Relaxed point defects in RbScTe2 (I4/mcm)

Each is one defect in a periodic cell, named by the atoms that it adds and removes. Nearby atoms may have rearranged, and its site needn't be the most stable one. Unless it was free, the lattice is the bulk crystal's, which may come from another functional.

One Te vacancy (Rb12Sc12Te23, charge +2), relaxed in r2SCAN+rVV10:
47
Lattice="8.8589 -8.8589 0 4.4294 -4.4294 11.2263 -4.4294 -13.2883 3.7421" pbc="T T T"
Sc 4.536 -8.768 1.809
Rb 4.272 -4.283 1.847
Sc -0.067 -4.48 1.85
Te 2.946 -19.209 3.744
Te 7.36 -11.795 3.726
Te -1.432 -11.735 3.744
Te 3.084 -10.199 3.727
Te 6.052 -7.245 3.717
Te 1.456 -5.903 3.744
Te 1.555 -14.733 3.764
Rb 4.592 -22.295 5.577
Rb 4.473 -13.3 5.618
Sc 0.093 -13.192 5.596
Sc 8.958 -13.147 5.562
Rb 0.01 -8.811 5.62
Sc 4.543 -8.78 5.644
Sc 3.509 -18.64 6.367
Te 7.508 -14.653 7.425
Te 1.617 -11.667 7.413
Te 5.926 -19.186 7.54
Te 2.956 -16.224 7.535
Te -1.376 -14.662 7.504
Te 10.475 -11.682 7.524
Te 5.96 -10.314 7.491
Te 2.984 -7.351 7.461
Rb 8.856 -17.652 9.336
Rb 4.507 -13.288 9.339
Sc 0.163 -13.138 9.286
Sc 4.311 -8.974 9.346
Rb 4.472 -22.101 9.36
Rb 0.021 -17.697 9.356
Sc 8.937 -13.229 9.392
Rb 8.733 -8.734 9.4
Rb 4.569 -4.573 9.396
Sc 4.523 -17.614 9.457
Te 7.388 -20.653 11.188
Te 1.504 -14.775 11.18
Te 10.402 -14.757 11.214
Te 7.405 -11.766 11.213
Te 5.811 -7.463 11.182
Te 3.024 -19.133 11.254
Te 6.011 -16.138 11.28
Te 2.843 -10.441 11.287
Sc 7.945 -23.074 12.343
Sc 4.512 -17.655 13.139
Rb 8.841 -17.706 13.082
Rb 4.441 -13.3 13.081

One Rb vacancy (Rb11Sc12Te24, charge -1), relaxed in r2SCAN+rVV10:
47
Lattice="8.8589 -8.8589 0 4.4294 -4.4294 11.2263 -4.4294 -13.2883 3.7421" pbc="T T T"
Sc 4.503 -8.855 1.863
Rb 0.031 -8.821 1.861
Sc 0.006 -4.362 1.862
Te 2.879 -19.154 3.719
Te 5.896 -16.262 3.746
Te 1.451 -14.745 3.744
Te 7.286 -11.85 3.722
Te -1.433 -11.713 3.732
Te 2.975 -10.324 3.722
Te 5.871 -7.294 3.747
Te 1.459 -5.873 3.742
Sc 4.434 -17.791 5.609
Rb 0.005 -17.716 5.604
Sc -0.071 -13.281 5.606
Rb 4.387 -13.314 5.606
Sc 8.807 -13.264 5.603
Rb 0.039 -8.825 5.604
Sc 4.439 -8.828 5.599
Rb 4.431 -4.432 5.73
Te 5.919 -10.344 7.446
Te 5.988 -19.165 7.488
Te 2.962 -16.27 7.47
Te -1.43 -14.841 7.495
Te 7.362 -14.782 7.477
Te 1.468 -11.822 7.467
Te 10.338 -11.822 7.47
Te 2.962 -7.371 7.504
Rb 4.431 -22.145 8.901
Rb 8.858 -8.866 9.217
Sc 4.459 -17.727 9.345
Rb 4.434 -13.287 9.349
Sc 8.885 -13.335 9.345
Sc 4.466 -8.864 9.349
Rb 8.88 -17.74 9.35
Sc 0.022 -13.333 9.352
Te 7.367 -20.678 11.175
Te 2.965 -19.195 11.224
Te 5.924 -16.224 11.218
Te 10.314 -14.849 11.224
Te 7.416 -11.835 11.21
Te 2.962 -10.324 11.231
Te 5.989 -7.423 11.2
Te 1.493 -14.781 11.263
Sc 8.827 -22.141 13.088
Sc 4.419 -17.681 13.095
Rb 8.83 -17.748 13.089
Rb 0.013 -17.714 13.534

One interstitial Sc atom (Rb12Sc13Te24, charge +3), relaxed in r2SCAN+rVV10:
49
Lattice="8.8589 -8.8589 0 4.4294 -4.4294 11.2263 -4.4294 -13.2883 3.7421" pbc="T T T"
Sc 4.438 -8.797 1.879
Sc -0.826 -5.241 2.048
Sc 1.32 -3.072 2.961
Te 3.365 -18.749 3.708
Te 6.324 -15.79 3.662
Te 1.471 -14.757 3.717
Te -1.497 -11.784 3.697
Te 7.464 -11.733 3.688
Te 2.974 -10.278 3.74
Te 1.527 -5.779 3.724
Te 5.914 -7.336 3.781
Rb 4.311 -21.745 5.515
Rb 0.347 -17.789 5.516
Sc 0.083 -13.162 5.514
Rb 4.379 -13.168 5.572
Rb 0.091 -8.866 5.57
Sc 4.444 -8.827 5.65
Sc 4.79 -17.335 5.68
Sc 8.638 -13.451 5.732
Te 1.59 -11.665 7.323
Te 10.187 -11.924 7.414
Te 5.947 -19.127 7.471
Te 2.978 -16.181 7.453
Te 7.195 -14.916 7.542
Te 5.907 -10.346 7.525
Te 2.901 -7.374 7.511
Te -1.295 -14.534 7.622
Sc 4.319 -17.786 9.349
Rb 8.739 -17.655 9.31
Rb 4.446 -13.376 9.309
Sc 4.142 -9.112 9.285
Rb 4.432 -22.067 9.407
Rb 0.044 -17.673 9.41
Sc 8.739 -13.371 9.392
Sc 0.324 -12.92 9.496
Te 2.485 -10.753 10.966
Te 7.331 -20.619 11.218
Te 5.836 -16.276 11.151
Te 1.474 -14.773 11.225
Te 10.336 -14.739 11.242
Te 7.352 -11.775 11.232
Te 2.853 -19.254 11.284
Te 5.424 -7.849 11.51
Sc 9.18 -21.776 12.976
Rb 8.626 -17.553 13.017
Rb 4.55 -13.497 13.014
Rb 4.472 -22.184 13.11
Sc 4.388 -17.743 13.057
Rb -0.07 -17.643 13.102

One interstitial Sc atom (Rb12Sc13Te24, charge +2, atomic moments summing to 0.7 μB), loosely relaxed in r2SCAN+rVV10:
49
Lattice="8.8589 -8.8589 0 4.4294 -4.4294 11.2263 -4.4294 -13.2883 3.7421" pbc="T T T"
Sc 4.445 -8.799 1.892
Sc -0.707 -5.11 1.993
Sc 1.289 -3.098 2.947
Te 6.281 -15.832 3.631
Te 3.281 -18.823 3.709
Te 1.465 -14.759 3.718
Te -1.496 -11.788 3.697
Te 7.442 -11.715 3.741
Te 2.971 -10.284 3.732
Te 5.926 -7.326 3.778
Te 1.534 -5.798 3.768
Rb 4.33 -21.805 5.53
Rb 0.303 -17.787 5.528
Sc 0.046 -13.194 5.538
Sc 4.75 -17.371 5.622
Rb 4.393 -13.172 5.562
Rb 0.076 -8.852 5.562
Sc 4.441 -8.824 5.648
Sc 8.678 -13.407 5.738
Te 1.581 -11.664 7.276
Te 2.974 -16.186 7.432
Te 5.924 -19.128 7.453
Te 7.22 -14.889 7.536
Te 10.217 -11.896 7.472
Te 5.883 -10.343 7.528
Te 2.903 -7.38 7.515
Te -1.299 -14.54 7.662
Sc 4.32 -17.77 9.338
Rb 8.741 -17.663 9.308
Rb 4.447 -13.366 9.305
Sc 4.159 -9.085 9.343
Rb 4.438 -22.081 9.409
Rb 0.023 -17.679 9.418
Sc 8.757 -13.368 9.392
Rb 8.865 -8.886 9.373
Rb 4.37 -4.394 9.371
Sc 0.357 -12.903 9.492
Te 2.498 -10.756 10.944
Te 7.328 -20.635 11.212
Te 5.84 -16.273 11.162
Te 1.48 -14.776 11.229
Te 7.363 -11.783 11.238
Te 2.86 -19.25 11.269
Te 10.333 -14.748 11.251
Te 5.51 -7.754 11.432
Sc 9.138 -21.819 12.997
Rb 8.659 -17.579 13.018
Rb 4.527 -13.453 13.027
Sc 4.389 -17.745 13.058

Te in place of one Rb atom (Rb11Sc12Te25, charge +1), relaxed in r2SCAN+rVV10:
48
Lattice="8.8589 -8.8589 0 4.4294 -4.4294 11.2263 -4.4294 -13.2883 3.7421" pbc="T T T"
Te 8.785 -8.905 0.693
Rb 4.424 -4.433 1.747
Rb 0.025 -8.767 1.903
Rb 4.347 -13.415 2.001
Sc 4.433 -8.869 1.969
Sc -0.085 -4.234 1.99
Te 1.434 -5.836 3.705
Te 2.974 -19.526 3.81
Te 5.825 -16.389 3.805
Te 1.312 -14.71 3.775
Te -1.811 -11.839 3.811
Te 2.887 -10.322 3.807
Te 5.822 -7.321 3.783
Te 7.163 -11.908 3.921
Rb 8.811 -8.88 5.097
Rb -0.029 -8.812 5.647
Sc 4.522 -18.01 5.691
Rb 4.331 -13.376 5.713
Sc -0.164 -13.257 5.682
Sc 8.83 -13.309 5.674
Sc 4.369 -8.816 5.668
Te 3.042 -16.365 7.398
Te 10.35 -11.721 7.426
Te -1.476 -14.868 7.51
Te 1.418 -11.834 7.515
Te 2.813 -7.324 7.488
Te 6.096 -19.229 7.641
Te 5.826 -10.225 7.6
Te 7.469 -14.755 7.669
Rb 0.031 -17.706 9.099
Rb 8.835 -8.857 9.224
Sc 4.547 -17.671 9.375
Sc -0.028 -13.349 9.383
Sc 9.098 -13.269 9.397
Rb 4.507 -13.221 9.383
Sc 4.327 -8.702 9.401
Rb 8.901 -17.772 9.513
Te 3.05 -19.264 11.132
Te 1.648 -14.768 11.147
Te 7.492 -11.853 11.207
Te 3.002 -10.247 11.321
Te 5.827 -7.113 11.303
Te 7.434 -20.806 11.373
Te 5.933 -16.236 11.373
Te 10.585 -14.766 11.428
Rb 0.09 -17.718 12.406
Sc 8.942 -22.381 13.117
Sc 4.273 -17.701 13.103

Te in place of one Rb atom (Rb11Sc12Te25, charge -3), loosely relaxed in r2SCAN+rVV10:
48
Lattice="8.8589 -8.8589 0 4.4294 -4.4294 11.2263 -4.4294 -13.2883 3.7421" pbc="T T T"
Sc -0.476 -3.284 1.672
Rb 0.466 -8.472 1.826
Te 8.535 -9.257 1.883
Rb 4.326 -4.562 1.887
Sc 5.657 -9.315 2.098
Te 3.108 -10.261 3.538
Te 1.039 -5.229 3.506
Te 2.963 -19.044 3.611
Te -1.446 -11.466 3.61
Te 5.914 -16.154 3.803
Te 1.209 -14.694 3.793
Te 5.876 -7.176 3.99
Te 6.67 -11.619 4.062
Rb 0.1 -8.701 5.465
Sc 4.472 -17.801 5.578
Sc -0.422 -13.223 5.577
Sc 8.488 -13.098 5.628
Sc 4.598 -9.083 5.558
Rb 4.084 -13.395 5.673
Rb 4.276 -4.499 5.71
Te 2.946 -7.495 7.244
Te 1.325 -11.848 7.342
Te 2.912 -16.339 7.425
Te 5.974 -19.221 7.466
Te 7.296 -14.848 7.504
Te 10.255 -11.925 7.5
Te -1.413 -14.898 7.586
Te 5.829 -10.405 7.764
Rb 4.466 -22.146 9.154
Rb 8.8 -17.987 9.248
Sc 4.399 -17.794 9.301
Sc 0.06 -13.368 9.332
Rb 8.848 -9.008 9.275
Sc 9.075 -13.677 9.37
Rb 4.467 -13.276 9.412
Sc 4.243 -8.756 9.43
Te 10.554 -15.484 10.949
Te 6.103 -7.473 11.026
Te 5.915 -16.269 11.134
Te 7.383 -20.804 11.223
Te 1.602 -14.814 11.175
Te 2.955 -19.187 11.256
Te 2.967 -10.253 11.396
Te 8.163 -12.224 11.487
Sc 9.051 -22.127 13.071
Rb 8.657 -17.85 13.103
Sc 4.351 -17.575 13.07
Rb 0.043 -17.696 13.343

Te in place of one Rb atom (Rb11Sc12Te25, charge +2, atomic moments summing to 0.6 μB), relaxed in r2SCAN+rVV10:
48
Lattice="8.8589 -8.8589 0 4.4294 -4.4294 11.2263 -4.4294 -13.2883 3.7421" pbc="T T T"
Te 8.822 -8.888 0.889
Rb 4.423 -4.439 1.753
Rb 0.053 -8.739 1.879
Rb 4.337 -13.432 1.996
Sc 4.459 -8.88 1.96
Sc -0.118 -4.207 1.985
Te 1.415 -5.806 3.679
Te 3.034 -19.602 3.796
Te 5.826 -16.394 3.797
Te 1.296 -14.704 3.76
Te -1.862 -11.869 3.831
Te 2.897 -10.32 3.792
Te 5.866 -7.336 3.759
Te 7.16 -11.861 3.916
Rb 8.813 -8.871 5.237
Rb -0.024 -8.806 5.638
Sc 4.391 -8.818 5.65
Sc 4.533 -17.998 5.699
Rb 4.324 -13.373 5.707
Sc -0.157 -13.276 5.693
Sc 8.836 -13.283 5.664
Te 3.021 -16.375 7.382
Te 10.362 -11.697 7.424
Te 2.802 -7.319 7.441
Te -1.515 -14.873 7.493
Te 1.412 -11.858 7.526
Te 6.073 -19.241 7.642
Te 7.475 -14.745 7.647
Te 5.83 -10.21 7.609
Rb 0.022 -17.726 9.124
Rb 8.837 -8.838 9.235
Sc 4.511 -17.677 9.375
Sc -0.025 -13.398 9.382
Sc 9.097 -13.255 9.368
Rb 4.514 -13.222 9.374
Sc 4.297 -8.685 9.366
Rb 8.888 -17.787 9.494
Te 3.003 -19.258 11.138
Te 1.665 -14.818 11.148
Te 7.516 -11.862 11.205
Te 3.013 -10.235 11.307
Te 5.777 -7.036 11.284
Te 7.463 -20.83 11.367
Te 5.923 -16.248 11.36
Te 10.671 -14.727 11.385
Rb 0.044 -17.728 12.488
Sc 8.981 -22.401 13.099
Sc 4.257 -17.703 13.085

Te in place of one Rb atom (Rb11Sc12Te25, charge -2, atomic moments summing to 0.6 μB), loosely relaxed in r2SCAN+rVV10:
48
Lattice="8.8589 -8.8589 0 4.4294 -4.4294 11.2263 -4.4294 -13.2883 3.7421" pbc="T T T"
Te 8.26 -9.317 1.667
Sc -0.387 -3.491 1.747
Rb 0.314 -8.578 1.85
Rb 4.351 -4.545 1.863
Sc 5.342 -9.245 2.115
Te 1.129 -5.362 3.55
Te 2.944 -19.088 3.611
Te -1.423 -11.553 3.61
Te 3.053 -10.305 3.652
Te 5.908 -16.195 3.794
Te 1.308 -14.731 3.783
Te 6.745 -11.691 4.034
Te 5.863 -7.216 3.992
Rb 8.832 -8.856 5.382
Rb 0.085 -8.71 5.506
Sc 4.453 -17.82 5.575
Sc -0.259 -13.201 5.565
Sc 8.544 -13.142 5.619
Sc 4.539 -9.031 5.635
Rb 4.164 -13.419 5.724
Rb 4.273 -4.437 5.652
Te 2.943 -7.438 7.335
Te 5.977 -19.236 7.447
Te 1.397 -11.838 7.415
Te 2.919 -16.352 7.453
Te -1.513 -14.815 7.475
Te 7.343 -14.834 7.541
Te 10.278 -11.873 7.471
Te 5.875 -10.408 7.723
Rb 8.843 -17.927 9.278
Sc 4.456 -17.772 9.308
Sc 0.005 -13.366 9.308
Rb 8.885 -8.961 9.288
Sc 9.078 -13.568 9.371
Rb 4.491 -13.271 9.448
Sc 4.316 -8.785 9.413
Te 10.622 -15.321 11.02
Te 6.096 -7.451 11.056
Te 7.374 -20.758 11.191
Te 2.991 -19.187 11.227
Te 5.955 -16.255 11.161
Te 1.565 -14.771 11.171
Te 2.968 -10.225 11.386
Te 7.975 -12.184 11.463
Sc 8.98 -22.115 13.069
Rb 8.694 -17.845 13.117
Sc 4.419 -17.628 13.068
Rb 0.125 -17.675 13.181

Te in place of one Sc atom (Rb12Sc11Te25, charge +1), relaxed in r2SCAN+rVV10:
48
Lattice="8.8589 -8.8589 0 4.4294 -4.4294 11.2263 -4.4294 -13.2883 3.7421" pbc="T T T"
Rb 4.356 -13.248 1.9
Rb 0.061 -8.929 1.9
Sc 4.42 -8.876 1.92
Rb 8.818 -8.867 1.866
Sc -0.029 -4.46 1.945
Rb 4.42 -4.46 1.875
Te 2.929 -19.224 3.494
Te 5.919 -16.233 3.584
Te -1.528 -11.798 3.736
Te 1.474 -14.812 3.779
Te 7.339 -11.835 3.803
Te 2.946 -10.343 3.81
Te 5.929 -7.368 3.753
Te 1.45 -5.941 3.812
Te 4.389 -17.739 5.587
Sc -0.037 -13.29 5.592
Rb -0.027 -8.857 5.637
Rb 8.799 -8.931 5.638
Rb 4.346 -4.504 5.642
Rb 4.411 -13.321 5.652
Sc 8.855 -13.279 5.679
Sc 4.445 -8.853 5.656
Te -1.531 -14.804 7.439
Te 7.358 -14.799 7.51
Te 1.457 -11.809 7.464
Te 2.914 -7.42 7.53
Te 5.917 -19.232 7.6
Te 2.902 -16.21 7.633
Te 10.349 -11.801 7.582
Te 5.873 -10.357 7.553
Sc -0.027 -13.329 9.273
Rb 4.454 -4.516 9.345
Rb 8.882 -17.706 9.407
Rb 4.463 -13.256 9.408
Sc 8.84 -13.325 9.408
Sc 4.329 -8.938 9.425
Rb 8.774 -8.837 9.35
Sc 4.413 -17.729 9.459
Te 7.323 -20.67 11.102
Te 1.513 -14.842 11.082
Te 5.843 -7.44 11.248
Te 2.922 -19.232 11.271
Te 5.912 -16.252 11.288
Te 10.339 -14.787 11.277
Te 7.385 -11.81 11.27
Te 2.864 -10.425 11.372
Sc 8.891 -22.148 12.897
Sc 4.414 -17.752 13.144

Te in place of one Sc atom (Rb12Sc11Te25, charge -1), relaxed in r2SCAN+rVV10:
48
Lattice="8.8589 -8.8589 0 4.4294 -4.4294 11.2263 -4.4294 -13.2883 3.7421" pbc="T T T"
Sc 4.448 -8.837 1.897
Sc -0.452 -4.896 1.998
Te 6.428 -15.726 3.255
Te -1.535 -11.776 3.74
Te 2.923 -10.374 3.685
Te 1.481 -14.803 3.77
Te 7.386 -11.762 3.76
Te 5.888 -7.408 3.824
Te 1.536 -5.916 3.769
Rb 4.493 -13.565 5.536
Sc -0.01 -13.263 5.596
Sc 8.822 -13.332 5.582
Sc 4.357 -8.946 5.635
Rb -0.261 -8.797 5.551
Rb 4.434 -22.117 5.672
Rb 0.023 -17.72 5.653
Rb 8.85 -8.929 5.677
Rb 4.367 -4.443 5.668
Te 4.194 -18.109 5.905
Te 1.584 -11.727 7.266
Te 10.329 -11.831 7.442
Te 7.38 -14.789 7.534
Te 5.924 -10.351 7.477
Te 2.942 -7.358 7.454
Te -1.379 -14.678 7.569
Te 2.912 -16.244 7.719
Te 6.065 -19.306 7.854
Rb 8.916 -17.603 9.312
Rb 4.532 -13.257 9.279
Sc 0.165 -13.074 9.31
Sc 8.893 -13.275 9.35
Sc 4.448 -8.823 9.358
Rb 8.817 -8.842 9.379
Sc 4.384 -17.823 9.508
Te 2.815 -10.475 10.838
Te 1.555 -14.729 11.105
Te 7.399 -20.627 11.186
Te 10.378 -14.727 11.244
Te 7.414 -11.794 11.224
Te 5.896 -16.27 11.254
Te 2.883 -19.247 11.404
Te 5.675 -7.596 11.514
Sc 9.168 -21.874 13.01
Rb 8.784 -17.609 12.999
Rb 4.555 -13.356 13.005
Rb -0.002 -17.688 13.122
Sc 4.431 -17.715 13.17
Te 7.449 -23.439 14.525

Te in place of one Sc atom (Rb12Sc11Te25, charge +2, atomic moments summing to 0.6 μB), relaxed in r2SCAN+rVV10:
48
Lattice="8.8589 -8.8589 0 4.4294 -4.4294 11.2263 -4.4294 -13.2883 3.7421" pbc="T T T"
Rb 4.316 -13.198 1.911
Rb 0.115 -8.979 1.907
Rb 8.814 -8.914 1.863
Rb 4.369 -4.462 1.885
Sc 4.436 -8.864 1.963
Sc -0.067 -4.492 2.032
Te 5.925 -16.227 3.441
Te 2.917 -19.254 3.462
Te 1.484 -14.817 3.747
Te -1.522 -11.808 3.706
Te 2.955 -10.335 3.836
Te 5.945 -7.351 3.785
Te 7.367 -11.812 3.884
Te 1.461 -5.908 3.895
Te 4.348 -17.679 5.494
Sc 0 -13.266 5.56
Rb 4.456 -13.298 5.636
Rb -0.007 -8.813 5.618
Sc 4.459 -8.85 5.688
Rb 8.809 -8.911 5.659
Rb 4.356 -4.517 5.673
Sc 8.953 -13.172 5.755
Te 5.863 -19.182 7.403
Te -1.523 -14.786 7.392
Te 7.419 -14.733 7.495
Te 1.483 -11.778 7.452
Te 2.861 -16.188 7.556
Te 5.85 -10.356 7.609
Te 2.921 -7.448 7.582
Te 10.448 -11.709 7.76
Sc 0.005 -13.34 9.21
Sc 4.381 -17.736 9.404
Rb 8.857 -17.688 9.386
Rb 4.495 -13.269 9.404
Rb 8.7 -8.803 9.386
Rb 4.5 -4.604 9.384
Sc 8.856 -13.319 9.473
Sc 4.218 -9.052 9.481
Te 7.33 -20.666 11.01
Te 1.547 -14.887 11.01
Te 2.941 -19.23 11.241
Te 5.899 -16.268 11.206
Te 10.335 -14.804 11.321
Te 7.377 -11.822 11.313
Te 5.748 -7.532 11.262
Te 2.758 -10.535 11.564
Sc 8.865 -22.189 12.773
Sc 4.432 -17.745 13.112

Rb in place of one Te atom (Rb13Sc12Te23, charge +3), relaxed in r2SCAN+rVV10:
48
Lattice="8.8589 -8.8589 0 4.4294 -4.4294 11.2263 -4.4294 -13.2883 3.7421" pbc="T T T"
Sc 4.567 -8.716 1.794
Sc -0.076 -4.516 1.864
Rb 5.5 -16.597 3.445
Te 2.952 -19.211 3.721
Te 7.345 -11.834 3.729
Te -1.365 -11.675 3.744
Te 3.139 -10.152 3.737
Te 1.456 -5.948 3.737
Te 1.629 -14.656 3.768
Te 6.044 -7.241 3.754
Sc 8.884 -13.261 5.548
Rb 4.643 -22.331 5.578
Rb -0.174 -17.51 5.58
Sc 0.157 -13.124 5.627
Rb 4.437 -13.092 5.677
Rb 0.18 -8.842 5.674
Sc 4.548 -8.734 5.698
Sc 3.457 -18.695 6.388
Te 7.381 -14.778 7.348
Te 5.93 -19.183 7.468
Te 2.98 -16.214 7.452
Te -1.297 -14.591 7.549
Te 10.358 -11.804 7.505
Te 1.664 -11.615 7.491
Te 5.955 -10.275 7.537
Te 2.986 -7.327 7.522
Rb 0.042 -17.653 9.349
Rb 4.498 -22.107 9.355
Rb 8.835 -17.684 9.354
Sc 4.562 -17.58 9.391
Sc 8.814 -13.363 9.358
Rb 4.472 -13.302 9.352
Sc 0.211 -13.082 9.369
Sc 4.218 -9.048 9.383
Te 3.075 -19.078 11.214
Te 6.042 -16.109 11.223
Te 10.417 -14.716 11.193
Te 7.439 -11.748 11.167
Te 5.767 -7.523 11.163
Te 7.382 -20.689 11.295
Te 1.476 -14.77 11.283
Te 2.767 -10.52 11.402
Sc 7.797 -23.229 12.248
Rb 8.818 -17.484 13.04
Rb 4.658 -13.332 13.033
Rb 4.275 -21.982 13.144
Rb 0.187 -17.886 13.148
Sc 4.557 -17.613 13.11

Sc in place of one Te atom (Rb12Sc13Te23, charge +1, atomic moments summing to 1.4 μB), loosely relaxed in r2SCAN+rVV10:
48
Lattice="8.8589 -8.8589 0 4.4294 -4.4294 11.2263 -4.4294 -13.2883 3.7421" pbc="T T T"
Sc 4.412 -8.865 1.832
Sc 0.182 -4.259 1.908
Te 3.516 -18.641 3.738
Sc 7.238 -14.918 3.723
Te 1.441 -14.751 3.735
Te -1.469 -11.855 3.705
Te 7.192 -11.934 3.736
Te 5.901 -7.386 3.716
Te 1.364 -6.101 3.745
Te 2.994 -10.296 3.787
Rb 4.352 -21.931 5.526
Rb 0.228 -17.792 5.532
Sc 4.996 -17.174 5.618
Sc -0.164 -13.431 5.62
Sc 8.986 -13.164 5.583
Rb 8.8 -8.887 5.634
Rb 4.41 -4.488 5.635
Rb 4.153 -13.119 5.667
Rb 0.174 -9.135 5.67
Sc 4.469 -8.829 5.694
Te 7.165 -14.997 6.843
Te 5.946 -19.166 7.425
Te 2.991 -16.229 7.413
Te -1.699 -14.987 7.47
Te 1.294 -11.991 7.568
Te 5.793 -10.408 7.606
Te 2.875 -7.494 7.591
Te 10.25 -11.9 7.716
Sc 8.593 -13.567 9.218
Sc 4.357 -17.799 9.268
Rb 8.786 -17.874 9.37
Sc -0.195 -13.48 9.418
Rb 4.277 -13.368 9.375
Sc 4.217 -9.059 9.541
Te 5.884 -7.404 11.019
Te 5.863 -16.289 11.104
Te 10.248 -14.816 11.149
Te 7.328 -11.907 11.133
Te 2.884 -19.265 11.176
Te 7.381 -20.683 11.262
Te 1.447 -14.755 11.274
Te 2.766 -10.513 11.832
Sc 4.383 -17.788 13.027
Rb 4.507 -22.215 13.123
Sc 9.381 -21.602 13.07
Rb -0.058 -17.637 13.118
Rb 8.611 -17.548 13.06
Rb 4.592 -13.545 13.052

Sc in place of one Te atom (Rb12Sc13Te23, charge +2, atomic moments summing to 1.8 μB), loosely relaxed in r2SCAN+rVV10:
48
Lattice="8.8589 -8.8589 0 4.4294 -4.4294 11.2263 -4.4294 -13.2883 3.7421" pbc="T T T"
Sc 4.412 -8.881 1.866
Sc 0.251 -4.19 1.98
Te 3.798 -18.355 3.719
Sc 7.292 -14.854 3.735
Te 1.425 -14.775 3.72
Te -1.487 -11.869 3.694
Te 5.905 -7.386 3.717
Te 7.179 -11.91 3.758
Te 2.985 -10.309 3.8
Te 1.381 -6.114 3.769
Rb 4.314 -21.844 5.48
Rb 0.297 -17.833 5.487
Sc -0.24 -13.512 5.584
Sc 9.02 -13.125 5.579
Rb 8.748 -8.908 5.625
Rb 4.375 -4.548 5.624
Rb 4.101 -13.108 5.699
Rb 0.175 -9.192 5.689
Sc 4.468 -8.831 5.689
Sc 5.065 -17.09 5.864
Te 7.17 -14.982 6.846
Te -1.823 -15.107 7.408
Te 5.929 -19.194 7.491
Te 2.943 -16.216 7.472
Te 1.2 -12.082 7.555
Te 5.791 -10.393 7.619
Te 2.882 -7.49 7.595
Te 10.26 -11.894 7.752
Sc 4.309 -17.819 9.314
Sc -0.292 -13.6 9.349
Sc 8.621 -13.559 9.266
Rb 8.79 -17.901 9.373
Rb 4.253 -13.356 9.377
Sc 4.232 -9.028 9.535
Te 5.888 -7.396 11.015
Te 5.86 -16.299 11.089
Te 7.352 -20.711 11.169
Te 2.855 -19.298 11.204
Te 1.436 -14.809 11.192
Te 10.276 -14.798 11.171
Te 7.367 -11.896 11.156
Te 2.783 -10.507 11.865
Sc 9.474 -21.528 12.79
Sc 4.376 -17.794 13.024
Rb 4.62 -13.571 13.049
Rb 4.5 -22.203 13.11
Rb -0.048 -17.653 13.109
Rb 8.582 -17.527 13.052

Sc in place of one Rb atom (Rb11Sc13Te24, charge +2), loosely relaxed in r2SCAN+rVV10:
48
Lattice="8.8589 -8.8589 0 4.4294 -4.4294 11.2263 -4.4294 -13.2883 3.7421" pbc="T T T"
Rb 4.413 -13.299 1.89
Sc 4.511 -8.905 1.864
Sc -0.025 -4.303 1.855
Sc 8.684 -9.008 1.972
Te 6.3 -7.603 3.61
Te 5.851 -16.289 3.717
Te -1.722 -11.815 3.69
Te 7.481 -11.458 3.666
Te 1.435 -5.81 3.71
Te 1.366 -14.711 3.807
Te 3 -10.298 3.764
Te 3.115 -19.591 3.851
Sc 4.493 -17.88 5.594
Rb 0.016 -17.707 5.612
Rb 4.378 -13.323 5.638
Sc -0.206 -13.206 5.587
Sc 8.908 -13.109 5.591
Sc 4.604 -8.903 5.602
Rb 0.007 -8.838 5.579
Te -1.934 -14.596 7.34
Te 2.992 -7.381 7.339
Te 5.792 -19.59 7.402
Te 3.029 -16.365 7.445
Te 7.518 -14.676 7.471
Te 1.364 -11.894 7.502
Te 10.444 -11.72 7.477
Te 5.913 -10.329 7.617
Rb 0.032 -17.73 9.243
Sc 4.439 -17.894 9.324
Rb 8.888 -17.752 9.335
Sc -0.221 -13.303 9.328
Rb 4.446 -13.322 9.342
Sc 9.049 -13.256 9.363
Sc 4.447 -8.66 9.36
Rb 4.427 -22.139 9.642
Te 1.448 -14.753 11.068
Te 2.887 -19.256 11.227
Te 5.886 -16.338 11.179
Te 7.47 -11.86 11.224
Te 3.025 -10.244 11.185
Te 10.68 -14.655 11.316
Te 7.398 -20.692 11.367
Te 5.72 -6.953 11.359
Rb 0.047 -17.695 12.859
Sc 8.878 -22.331 13.11
Sc 4.344 -17.725 13.093
Rb 4.435 -13.277 13.06
Rb 4.448 -22.139 13.229

Sc in place of one Rb atom (Rb11Sc13Te24, charge +1, atomic moments summing to 0.7 μB), relaxed in r2SCAN+rVV10:
48
Lattice="8.8589 -8.8589 0 4.4294 -4.4294 11.2263 -4.4294 -13.2883 3.7421" pbc="T T T"
Rb 4.392 -13.303 1.91
Sc 4.428 -8.873 1.869
Sc -0.018 -4.459 1.904
Sc 8.452 -10.026 2.038
Te 6.368 -7.751 3.526
Te -1.562 -11.624 3.596
Te 2.954 -19.186 3.666
Te 1.591 -5.923 3.711
Te 5.938 -16.211 3.764
Te 1.345 -14.643 3.81
Te 3.006 -10.306 3.801
Te 7.314 -11.9 3.877
Sc -0.284 -13.146 5.542
Sc 4.53 -17.865 5.578
Rb 0.046 -17.665 5.593
Sc 8.976 -13.364 5.643
Sc 4.621 -8.856 5.581
Rb 0.048 -8.839 5.604
Rb 4.339 -13.345 5.67
Te -1.971 -14.615 7.312
Te 3.016 -16.326 7.403
Te 10.404 -11.77 7.45
Te 3.025 -7.351 7.374
Te 6.02 -19.227 7.529
Te 1.345 -11.91 7.466
Te 7.482 -14.745 7.565
Te 5.903 -10.333 7.574
Rb 0.077 -17.695 9.28
Sc 4.521 -17.695 9.33
Sc -0.266 -13.275 9.298
Rb 4.396 -13.291 9.331
Rb 8.916 -17.733 9.353
Sc 9.029 -13.264 9.372
Sc 4.396 -8.768 9.36
Rb 4.444 -22.071 9.559
Te 1.405 -14.683 11.051
Te 2.956 -19.136 11.194
Te 5.977 -16.172 11.22
Te 7.455 -11.813 11.179
Te 2.96 -10.324 11.191
Te 7.37 -20.585 11.287
Te 10.55 -14.774 11.344
Te 5.739 -7.14 11.308
Sc 8.91 -22.111 13.076
Rb 0.058 -17.586 13.05
Sc 4.419 -17.615 13.061
Rb 4.449 -13.236 13.051
Rb 4.433 -22.055 13.151
